Relaxed point defects in PdCu3Ga8 (P4/mmm)

Each is one defect in a periodic cell, named by the atoms that it adds and removes. Nearby atoms may have rearranged, and its site needn't be the most stable one. Unless it was free, the lattice is the bulk crystal's, which may come from another functional.

One interstitial N atom (Cu12Ga32NPd4), relaxed in r2SCAN with the lattice free:
49
Lattice="-5.7078 -5.7412 -5.7923 -5.6995 -5.7412 5.7839 -5.6995 5.7412 5.7838" pbc="T T T"
Ga -7.154 -7.184 -4.19
Ga -7.203 -4.292 -4.196
Ga -7.134 -7.149 -1.712
Ga -7.11 -4.252 -1.688
Ga -4.26 -4.269 -1.547
Pd -5.727 -5.751 -0.031
Pd -11.396 -5.696 -0.019
Cu -8.543 -5.676 -0.031
Cu -8.534 -2.854 -0.041
Cu -5.735 -2.854 -0.009
Pd -11.396 -0.012 -0.019
Cu -8.543 -0.031 -0.031
N -9.99 -8.595 0.984
Ga -12.903 -7.157 1.588
Ga -12.853 -4.264 1.594
Ga -7.14 -4.26 1.608
Ga -4.266 -4.269 1.576
Ga -9.964 -4.218 1.615
Ga -9.964 -1.489 1.615
Ga -7.14 -1.448 1.608
Ga -4.266 -1.438 1.576
Ga -7.084 1.474 1.622
Ga -4.257 1.464 1.608
Ga -9.937 -6.905 1.797
Ga -9.937 1.198 1.797
Ga -12.809 -7.196 4.095
Ga -7.161 -7.182 4.124
Ga -12.833 -4.299 4.072
Ga -7.165 -4.313 4.091
Ga -9.961 -4.247 4.13
Ga -9.961 -1.46 4.13
Ga -7.165 -1.394 4.091
Ga -4.243 -1.346 4.081
Ga -7.161 1.475 4.124
Ga -4.256 1.502 4.112
Ga -9.959 -7.18 4.236
Cu -14.132 -2.854 5.618
Cu -5.818 -2.854 5.601
Cu -11.435 -2.854 5.748
Cu -8.518 -2.854 5.746
Cu -5.706 2.888 5.747
Pd -11.426 -5.697 5.753
Cu -8.547 -5.711 5.757
Cu -8.547 0.004 5.757
Cu -8.518 2.888 5.777
Ga -12.783 -1.44 7.406
Ga -9.957 -1.43 7.392
Ga -9.956 -1.469 9.896
Ga -9.943 1.38 9.865
